Relaxed crystal structures

InGaS2 (Pmn21), relaxed in r2SCAN+rVV10:
{"group": "Pmn2_1", "cell": {"a": 3.775, "b": 4.589, "c": 10.149}, "sites": [["In", "2a", 0, 0.8589, 0.12], ["Ga", "2a", 0, 0.6156, 0.8846], ["S", "2a", 0, 0.6892, 0.359], ["S", "2a", 0, 0.7859, 0.6707]]}

InGaS2 (P2/m), relaxed in r2SCAN+rVV10:
{"group": "P2/m", "cell": {"a": 4.805, "b": 3.776, "c": 10.062, "beta": 87.75}, "sites": [["In", "2m", 0.1171, 0, 0.1233], ["Ga", "2n", 0.6129, 0.5, 0.3863], ["S", "2m", 0.9006, 0, 0.3531], ["S", "2n", 0.4486, 0.5, 0.1696]]}

In3GaS4 (Pm), relaxed in r2SCAN+rVV10:
{"group": "Pm", "cell": {"a": 4.534, "b": 3.864, "c": 10.442, "beta": 90.56}, "sites": [["In", "1a", 0.862, 0, 0.117], ["Ga", "1a", 0.617, 0, 0.8855], ["S", "1a", 0.7287, 0, 0.3539], ["S", "1a", 0.7785, 0, 0.675], ["In", "1b", 0.132, 0.5, 0.6325], ["In", "1b", 0.372, 0.5, 0.3897], ["S", "1b", 0.3128, 0.5, 0.8609], ["S", "1b", 0.2207, 0.5, 0.1586]]}

InGaS2 (Pnma), relaxed in r2SCAN+rVV10:
{"group": "Pnma", "cell": {"a": 10.167, "b": 3.746, "c": 9.961}, "sites": [["Ga", "4c", 0.9279, 0.25, 0.7895], ["S", "4c", 0.0686, 0.75, 0.7807], ["In", "4c", 0.2125, 0.75, 0.9914], ["S", "4c", 0.3639, 0.25, 0.9323]]}

InGa2S3 (Pnnm), relaxed in r2SCAN+rVV10:
{"group": "Pnnm", "cell": {"a": 14.726, "b": 10.079, "c": 3.685}, "sites": [["In", "4g", 0.8629, 0.7142, 0], ["S", "4g", 0.9788, 0.6938, 0.5], ["Ga", "4g", 0.0461, 0.8999, 0.5], ["S", "4g", 0.1446, 0.8787, 0], ["Ga", "4g", 0.2345, 0.0699, 0], ["S", "4g", 0.3273, 0.0329, 0.5]]}

InGa4S5 (Pnnm), relaxed in r2SCAN+rVV10:
{"group": "Pnnm", "cell": {"a": 24.544, "b": 10.008, "c": 3.645}, "sites": [["In", "4g", 0.8198, 0.521, 0], ["S", "4g", 0.8901, 0.5001, 0.5], ["Ga", "4g", 0.93, 0.7088, 0.5], ["S", "4g", 0.9896, 0.6914, 0], ["Ga", "4g", 0.0294, 0.9023, 0], ["S", "4g", 0.0886, 0.8825, 0.5], ["Ga", "4g", 0.1281, 0.0938, 0.5], ["S", "4g", 0.1874, 0.0699, 0], ["Ga", "4g", 0.2403, 0.2639, 0], ["S", "4g", 0.2967, 0.2272, 0.5]]}

InGa3S4 (Pnma), relaxed in r2SCAN+rVV10:
{"group": "Pnma", "cell": {"a": 19.631, "b": 3.661, "c": 10.033}, "sites": [["In", "4c", 0.8366, 0.25, 0.6178], ["S", "4c", 0.9241, 0.75, 0.5965], ["Ga", "4c", 0.9729, 0.75, 0.8052], ["S", "4c", 0.0471, 0.25, 0.7883], ["Ga", "4c", 0.0985, 0.25, 0.9969], ["S", "4c", 0.1724, 0.75, 0.9724], ["Ga", "4c", 0.2381, 0.75, 0.1667], ["S", "4c", 0.3083, 0.25, 0.13]]}

InGa3S4 (P21/m), relaxed in r2SCAN+rVV10:
{"group": "P2_1/m", "cell": {"a": 19.822, "b": 3.658, "c": 10.016, "beta": 96.57}, "sites": [["In", "2e", 0.7155, 0.25, 0.3578], ["S", "2e", 0.8029, 0.75, 0.3573], ["Ga", "2e", 0.8523, 0.75, 0.5777], ["S", "2e", 0.9265, 0.25, 0.5786], ["Ga", "2e", 0.9765, 0.25, 0.8005], ["S", "2e", 0.0502, 0.75, 0.7977], ["Ga", "2e", 0.0974, 0.75, 0.0214], ["S", "2e", 0.1711, 0.25, 0.0192], ["Ga", "2e", 0.22, 0.25, 0.2414], ["S", "2e", 0.2936, 0.75, 0.2338], ["Ga", "2e", 0.3585, 0.75, 0.4433], ["S", "2e", 0.4281, 0.25, 0.4223], ["In", "2e", 0.4575, 0.25, 0.1815], ["S", "2e", 0.545, 0.75, 0.2297], ["Ga", "2e", 0.6123, 0.75, 0.0563], ["S", "2e", 0.6833, 0.25, 0.1045]]}

InGa3Se4 (Pnma), relaxed in r2SCAN+rVV10:
{"group": "Pnma", "cell": {"a": 20.48, "b": 3.836, "c": 10.384}, "sites": [["In", "4c", 0.8337, 0.25, 0.6168], ["Se", "4c", 0.922, 0.75, 0.5942], ["Ga", "4c", 0.9705, 0.75, 0.8082], ["Se", "4c", 0.046, 0.25, 0.7873], ["Ga", "4c", 0.0974, 0.25, 1.0008], ["Se", "4c", 0.1726, 0.75, 0.975], ["Ga", "4c", 0.2375, 0.75, 0.1739], ["Se", "4c", 0.3101, 0.25, 0.1367]]}

InGa3S4 (P3m1), relaxed in r2SCAN+rVV10:
{"group": "P3m1", "cell": {"a": 3.645, "c": 15.8}, "sites": [["S", "1c", "2/3", "1/3", 0.0982], ["Ga", "1b", "1/3", "2/3", 0.1638], ["Ga", "1b", "1/3", "2/3", 0.3182], ["S", "1c", "2/3", "1/3", 0.3842], ["S", "1b", "1/3", "2/3", 0.5852], ["Ga", "1c", "2/3", "1/3", 0.6513], ["In", "1c", "2/3", "1/3", 0.8168], ["S", "1b", "1/3", "2/3", 0.8993]]}

InGa3S4 (P63/mmc), relaxed in r2SCAN+rVV10:
{"group": "P6_3/mmc", "cell": {"a": 7.319, "c": 15.8}, "sites": [["In", "4f", "2/3", "1/3", 0.1648], ["Ga", "12k", 0.163, 0.326, 0.1719], ["S", "12k", 0.8437, 0.6874, 0.0981], ["S", "4f", "1/3", "2/3", 0.1108]]}

InGa3S4 (Cmce), relaxed in r2SCAN+rVV10:
{"group": "Cmce", "cell": {"a": 7.293, "b": 12.631, "c": 15.828}, "sites": [["In", "8f", 0, 0.167, 0.1774], ["Ga", "8f", 0, 0.1662, 0.3406], ["Ga", "16g", 0.2478, 0.0785, 0.6718], ["S", "8f", 0, 0.1576, 0.604], ["S", "8f", 0, 0.1615, 0.8949], ["S", "16g", 0.2445, 0.0808, 0.4033]]}
